Relaxed crystal structures

Sc3HfO (Pm-3m), no spin, relaxed in r2SCAN+rVV10:
{"group": "Pm-3m", "cell": {"a": 4.49}, "sites": [["Sc", "3c", 0, 0.5, 0.5], ["Hf", "1a", 0, 0, 0], ["O", "1b", 0.5, 0.5, 0.5]]}

Y3ZrO (P4/mmm), relaxed in r2SCAN+rVV10:
{"group": "P4/mmm", "cell": {"a": 4.943, "c": 4.729}, "sites": [["Y", "1a", 0, 0, 0], ["Y", "2e", 0, 0.5, 0.5], ["Zr", "1c", 0.5, 0.5, 0], ["O", "1b", 0, 0, 0.5]]}

Y3ZrF (Pm-3m), relaxed in r2SCAN+rVV10:
{"group": "Pm-3m", "cell": {"a": 4.922}, "sites": [["Y", "3c", 0, 0.5, 0.5], ["Zr", "1a", 0, 0, 0], ["F", "1b", 0.5, 0.5, 0.5]]}

Y3NbO (Pm-3m), relaxed in r2SCAN+rVV10:
{"group": "Pm-3m", "cell": {"a": 4.754}, "sites": [["Y", "3c", 0, 0.5, 0.5], ["Nb", "1a", 0, 0, 0], ["O", "1b", 0.5, 0.5, 0.5]]}

La3ZrO (Pm-3m), relaxed in PBEsol:
{"group": "Pm-3m", "cell": {"a": 5.001}, "sites": [["La", "3c", 0, 0.5, 0.5], ["Zr", "1a", 0, 0, 0], ["O", "1b", 0.5, 0.5, 0.5]]}

La3TiO (Pm-3m), relaxed in PBEsol:
{"group": "Pm-3m", "cell": {"a": 4.969}, "sites": [["La", "3c", 0, 0.5, 0.5], ["Ti", "1a", 0, 0, 0], ["O", "1b", 0.5, 0.5, 0.5]]}
